Relaxed surfaces of Nb4Hf3Sr2Ba2O15 (P4/mmm)

Miller indices refer to the conventional cell with roughly a = 4.2 Å, c = 20.6 Å. A slab's termination, or an adsorbate's site, needn't be the most stable one. Unless it was free, the lattice is the bulk crystal's, which may come from another functional.

A (001) slab (2 Ba, 3 Hf, 4 Nb, 15 O and 2 Sr atoms), relaxed in r2SCAN with the first 11 atoms held:
26
Lattice="4.1649 0 0 0 4.1649 0 0 0 34.269" pbc="T T F"
Nb 2.082 0 13.992
Nb 0 2.082 13.992
O 2.082 2.082 13.992
Nb 0 0 16
O 2.082 0 16.12
O 0 2.082 16.12
O 0 0 18.051
Sr 2.082 2.082 18.072
Hf 0 0 20.083
O 2.082 0 20.06
O 0 2.082 20.06
Hf 0 0 8.001
O 2.082 0 7.984
O 0 2.082 7.984
Sr 2.082 2.082 9.749
O 0 0 9.92
O 2.082 0 11.872
O 0 2.082 11.872
Nb 0 0 11.997
O 0 0 22.181
Ba 2.082 2.082 22.154
Hf 0 0 24.317
O 2.082 0 24.291
O 0 2.082 24.291
Ba 2.082 2.082 26.237
O 0 0 26.354

A (001) slab (4 Ba, 6 Hf, 8 Nb, 30 O and 4 Sr atoms), relaxed in r2SCAN with the first 24 atoms held:
52
Lattice="5.89 0 0 0 5.89 0 0 0 34.4344" pbc="T T F"
O 1.473 1.473 12.156
O 4.418 1.473 12.156
O 1.473 4.418 12.156
O 4.418 4.418 12.156
O 0 0 14.087
Sr 2.945 0 14.108
Sr 0 2.945 14.108
O 2.945 2.945 14.087
Hf 0 0 16.12
O 1.473 1.473 16.096
O 4.418 1.473 16.096
Hf 2.945 2.945 16.12
O 1.473 4.418 16.096
O 4.418 4.418 16.096
O 0 0 18.221
Ba 2.945 0 18.217
Ba 0 2.945 18.217
O 2.945 2.945 18.221
Hf 0 0 20.311
O 1.473 1.473 20.311
O 4.418 1.473 20.311
Hf 2.945 2.945 20.311
O 1.473 4.418 20.311
O 4.418 4.418 20.311
O 1.473 1.472 7.946
O 4.418 1.472 7.946
O 1.473 4.417 7.946
O 4.418 4.417 7.946
Nb 0 0 8.041
Nb 2.945 2.945 8.041
Nb 1.473 1.472 10.001
Nb 4.418 1.472 10.001
Nb 1.473 4.417 10.001
Nb 4.418 4.417 10.001
O 2.945 0 10.058
O 0 2.945 10.058
Nb 0 0 12.045
Nb 2.945 2.945 12.045
O 0.061 0.047 22.402
O 2.898 2.884 22.402
Ba 5.878 2.957 22.367
Ba 2.947 5.888 22.361
O 4.318 4.517 24.318
Hf 0.019 0.003 24.545
O 4.545 1.582 24.533
Hf 2.942 2.926 24.545
O 1.363 4.29 24.533
O 1.609 1.336 24.725
Sr 5.731 3.104 26.294
Sr 3.116 5.719 26.284
O 3.215 3.218 26.524
O 5.617 5.62 26.524

A (100) slab (6 Ba, 9 Hf, 12 Nb, 45 O and 6 Sr atoms), relaxed in r2SCAN with the first 26 atoms held:
78
Lattice="4.1649 0 0 0 20.566 0 0 0 26.2122" pbc="T T F"
Nb 0 0 12.065
O 2.082 0 12.065
O 0 2.128 12.065
Sr 2.082 4.081 12.065
O 0 6.068 12.065
Ba 2.082 8.189 12.065
O 0 10.283 12.065
Ba 2.082 12.377 12.065
O 0 14.498 12.065
Sr 2.082 16.485 12.065
O 0 18.438 12.065
Nb 2.082 0 14.147
Nb 0 2.008 14.147
O 2.082 2.128 14.147
O 0 4.06 14.147
Hf 0 6.092 14.147
O 2.082 6.068 14.147
O 0 8.193 14.147
Hf 0 10.283 14.147
O 2.082 10.283 14.147
O 0 12.373 14.147
Hf 0 14.474 14.147
O 2.082 14.498 14.147
O 0 16.506 14.147
O 2.082 18.438 14.147
Nb 0 18.558 14.147
O 2.082 0 7.843
O 0 2.134 7.932
O 0 6.132 7.904
O 0 10.283 7.888
O 0 14.434 7.904
O 0 18.432 7.932
Nb 0 0 7.957
Ba 2.082 8.164 7.987
Ba 2.082 12.402 7.987
Sr 2.082 4.01 8.228
Sr 2.082 16.556 8.228
Nb 2.082 0 9.9
Nb 0 1.972 9.92
O 0 4.049 9.933
Hf 0 6.099 9.925
Hf 0 10.283 9.91
Hf 0 14.467 9.925
O 0 16.517 9.933
Nb 0 18.594 9.92
O 2.082 2.128 10.019
O 2.082 6.043 9.987
O 0 8.192 9.971
O 2.082 10.283 9.955
O 0 12.374 9.971
O 2.082 14.523 9.987
O 2.082 18.438 10.019
O 0 6.117 16.238
O 0 14.449 16.238
Nb 0 0 16.337
O 2.082 0 16.285
O 0 2.118 16.277
Sr 2.082 4.121 16.35
Ba 2.082 8.208 16.291
O 0 10.283 16.261
Ba 2.082 12.358 16.291
Sr 2.082 16.445 16.35
O 0 18.448 16.277
O 0 4.075 18.152
Hf 0 6.136 18.188
O 2.082 6.081 18.2
Hf 0 10.283 18.221
Hf 0 14.43 18.188
O 2.082 14.486 18.2
O 0 16.491 18.152
Nb 2.082 0 18.3
Nb 0 2.039 18.254
O 0 8.2 18.266
O 2.082 10.283 18.278
O 0 12.367 18.266
Nb 0 18.527 18.254
O 2.082 2.084 18.52
O 2.082 18.482 18.52

A (201) slab (10 Ba, 15 Hf, 20 Nb, 75 O and 10 Sr atoms), relaxed in r2SCAN with the first 52 atoms held:
130
Lattice="4.1649 0 0 0 41.3424 0 0 0 25.959" pbc="T T F"
O 0 5.408 10.994
Hf 0 26.103 10.997
O 2.082 26.079 10.994
Ba 2.082 7.518 11.208
O 0 28.193 11.208
O 0 9.601 11.419
Hf 0 30.273 11.419
O 2.082 30.273 11.419
Ba 2.082 11.685 11.63
O 0 32.352 11.629
O 0 13.794 11.843
Hf 0 34.443 11.841
O 2.082 34.466 11.843
Sr 2.082 15.772 12.044
O 0 36.464 12.046
O 0 17.715 12.24
O 2.082 38.386 12.24
Nb 0 38.506 12.252
Nb 0 19.832 12.455
O 2.082 19.832 12.455
Nb 2.082 40.503 12.455
Nb 0 1.159 12.657
O 2.082 1.278 12.669
O 0 21.949 12.669
O 0 3.2 12.864
Sr 2.082 23.892 12.866
Hf 0 5.222 13.068
O 2.082 5.198 13.066
O 0 25.87 13.066
O 0 7.312 13.28
Ba 2.082 27.979 13.28
Hf 0 9.392 13.491
O 2.082 9.392 13.491
O 0 30.063 13.491
O 0 11.471 13.701
Ba 2.082 32.146 13.702
Hf 0 13.562 13.913
O 2.082 13.585 13.915
O 0 34.256 13.915
O 0 15.583 14.118
Sr 2.082 36.234 14.116
O 2.082 17.505 14.312
Nb 0 17.625 14.324
O 0 38.176 14.312
Nb 2.082 19.622 14.527
Nb 0 40.293 14.527
O 2.082 40.293 14.527
O 0 1.068 14.741
Nb 0 21.62 14.729
O 2.082 21.739 14.741
Sr 2.082 3.011 14.938
O 0 23.661 14.936
O 2.082 38.988 7.944
O 0 18.138 8.099
O 0 36.975 8.085
Sr 2.082 16.589 8.156
Nb 0 38.78 8.221
O 2.082 20.224 8.257
O 2.082 1.77 8.406
Nb 0 20.255 8.376
Nb 2.082 41.018 8.353
Nb 0 1.626 8.569
O 0 22.322 8.572
O 0 3.675 8.818
O 0 26.142 8.948
Sr 2.082 24.369 9.036
Hf 0 5.666 9.056
O 2.082 5.685 9.068
O 0 7.764 9.231
Ba 2.082 28.448 9.275
O 2.082 9.84 9.447
O 0 30.407 9.357
Hf 0 9.782 9.459
O 0 11.881 9.655
O 0 15.944 9.666
Ba 2.082 32.483 9.705
O 0 34.542 9.78
Sr 2.082 36.181 9.763
Hf 0 13.893 9.855
O 2.082 14.057 9.897
Nb 0 18.092 10.125
O 2.082 17.907 10.221
O 0 38.709 10.166
Nb 2.082 20.059 10.309
Nb 0 40.806 10.347
O 2.082 40.759 10.352
Nb 0 22.032 10.545
O 0 1.572 10.574
Sr 2.082 3.414 10.619
O 2.082 22.144 10.631
O 0 24.044 10.828
O 0 5.106 15.14
O 2.082 25.624 15.099
Hf 0 25.751 15.197
O 0 27.766 15.347
Ba 2.082 7.053 15.388
O 0 9.242 15.582
O 2.082 29.796 15.559
Hf 0 29.926 15.622
O 0 31.943 15.672
Ba 2.082 11.232 15.765
O 2.082 34.018 15.87
O 0 13.421 16.046
O 0 36.175 16.035
Sr 2.082 15.701 16.055
Hf 0 34.051 16.082
O 0 17.199 16.348
Nb 0 38.072 16.298
Nb 0 19.334 16.49
Nb 2.082 40.15 16.53
O 2.082 19.313 16.588
O 2.082 38.083 16.607
Nb 0 0.759 16.698
O 0 21.379 16.696
Sr 2.082 23.648 16.701
O 0 2.86 16.802
O 2.082 0.858 16.938
Hf 0 4.81 17.072
O 2.082 4.89 17.108
O 0 25.287 17.166
O 0 6.965 17.362
Ba 2.082 27.786 17.363
Hf 0 8.93 17.521
O 2.082 9.075 17.584
O 0 29.495 17.609
O 0 11.124 17.801
Ba 2.082 31.984 17.85
Hf 0 13.02 17.941
O 0 33.431 17.948
O 2.082 13.407 18.036
